Relaxed surfaces of VSe4Cu2Au (P-3m1)

Miller indices refer to the conventional cell with roughly a = 3.6 Å, c = 14.6 Å. A slab's termination, or an adsorbate's site, needn't be the most stable one. Unless it was free, the lattice is the bulk crystal's, which may come from another functional.

A (10-10) slab (4 Au, 8 Cu, 16 Se and 4 V atoms, net moment 6.3 μB), relaxed in r2SCAN with the first 12 atoms held:
32
Lattice="3.6154 0 0 0 14.3078 0 0 0 26.6486" pbc="T T F"
Se 0 4.662 11.648
Au 0 7.071 11.686
Se 0 9.481 11.724
V 0 14.225 11.686
Se 1.808 1.32 12.816
Cu 1.808 3.707 12.768
Se 0 12.781 13.833
Cu 0 10.394 13.881
Se 1.808 4.621 14.924
Au 1.808 7.03 14.962
Se 1.808 9.44 15.001
V 1.808 14.184 14.962
Se 0 13.185 7.42
Se 1.808 9.562 8.011
Cu 0 11.016 8.313
Se 1.808 4.808 8.392
Au 1.808 7.201 8.653
V 1.808 14.009 8.911
Cu 0 3.817 9.449
Se 0 1.36 9.566
Cu 1.808 10.067 10.316
Se 1.808 12.624 10.819
Se 0 1.478 15.83
Cu 0 4.035 16.333
Se 1.808 12.742 17.083
Cu 1.808 10.285 17.199
V 0 0.092 17.738
Au 0 6.9 17.995
Cu 1.808 3.086 18.336
Se 0 9.294 18.257
Se 0 4.54 18.638
Se 1.808 0.917 19.229

A (01-11) slab (4 Au, 8 Cu, 16 Se and 4 V atoms, net moment 6 μB), relaxed in r2SCAN with the first 12 atoms held:
32
Lattice="3.6154 0 0 -1.8077 14.638 0 0 0 28.3631" pbc="T T F"
Se 0 2.313 12.057
Se 0 10.716 12.369
Au 0 8.359 12.871
Se 0 6.002 13.373
Se 0 14.404 13.685
Cu 0 12.089 14.266
V 0 1.386 14.472
Cu 1.808 5.322 14.678
Se 1.808 3.006 15.259
Se 1.808 11.409 15.571
Au 1.808 9.052 16.073
Se 1.808 6.695 16.575
Se 0 13.336 7.352
Cu 0 11.442 8.726
V 1.808 14.453 8.662
Se 1.808 9.955 8.753
Se 1.808 1.561 8.933
Au 1.808 7.784 9.874
Se 1.808 5.396 10.157
Se 1.808 13.567 10.838
Cu 1.808 10.992 10.873
V 1.808 0.708 11.268
Cu 0 4.669 11.411
Se 0 0.487 17.005
V 1.808 2.218 17.486
Cu 1.808 12.722 17.568
Cu 0 6.044 18.079
Se 0 3.624 18.437
Cu 1.808 7.938 18.67
Se 0 12.195 18.936
Au 0 9.82 19.301
Se 0 7.452 20.089

A (10-11) slab (4 Au, 8 Cu, 16 Se and 4 V atoms, net moment 6.1 μB), relaxed in r2SCAN with the first 10 atoms held:
32
Lattice="3.6154 0 0 1.8077 14.7183 0 0 0 27.6947" pbc="T T F"
V 3.615 12.41 11.879
Se 1.808 2.325 12.898
Cu 3.615 8.187 13.165
Se 1.808 13.526 13.293
Au 1.808 4.666 13.471
Se 3.615 10.524 13.65
Cu 3.615 1.145 13.777
Se 1.808 7.007 14.045
V 1.808 11.64 15.064
Se 3.615 1.556 16.083
Se 3.615 12.627 7.436
V 1.808 12.961 8.992
Se 3.615 2.975 9.459
Se 3.615 14.31 10.198
Au 3.615 5.193 10.33
Cu 1.808 8.857 10.41
Se 1.808 11.144 10.545
Cu 1.808 2.013 10.552
Se 3.615 7.546 10.848
Se 3.615 12.936 16.335
Cu 1.808 7.311 16.355
Au 3.615 3.913 16.629
Se 1.808 9.716 16.736
Cu 1.808 0.61 17.241
Se 3.615 6.237 17.342
V 3.615 11.095 17.84
Cu 3.615 4.855 19.246
Cu 1.808 13.602 19.342
Se 1.808 11.311 19.546
Se 1.808 0.319 19.569
Au 1.808 2.701 20
Se 1.808 5.01 20.684

A (10-13) slab (4 Au, 8 Cu, 16 Se and 4 V atoms, net moment 5.7 μB), relaxed in r2SCAN with the first 15 atoms held:
32
Lattice="3.6154 0 0 1.8077 17.4607 0 0 0 27.068" pbc="T T F"
Cu 3.615 3.667 11.346
Se 1.808 13.89 11.643
Se 1.808 2.248 11.734
V 3.615 8.069 11.688
Cu 3.615 12.47 12.031
Se 3.615 5.667 12.649
Au 1.808 15.86 13.031
Se 1.808 8.592 13.412
Cu 1.808 1.789 14.03
Se 3.615 12.012 14.327
Se 3.615 0.369 14.419
V 1.808 6.191 14.373
Cu 1.808 10.592 14.716
Se 1.808 3.789 15.334
Au 3.615 13.982 15.715
Se 3.615 9.64 7.671
Se 3.615 15.982 8.657
V 1.808 9.483 9.246
Se 1.808 7.267 10.044
Cu 1.808 15.594 10.049
Au 1.808 0.326 10.272
Se 3.615 10.438 10.785
Cu 1.808 16.038 15.885
Se 3.615 6.879 16.075
V 3.615 4.643 16.922
Cu 3.615 8.947 17.059
Se 1.808 10.328 17.129
Se 3.615 15.84 17.353
Se 1.808 4.419 18.496
Au 1.808 12.143 18.715
Cu 3.615 14.286 19.089
Se 1.808 13.817 20.46
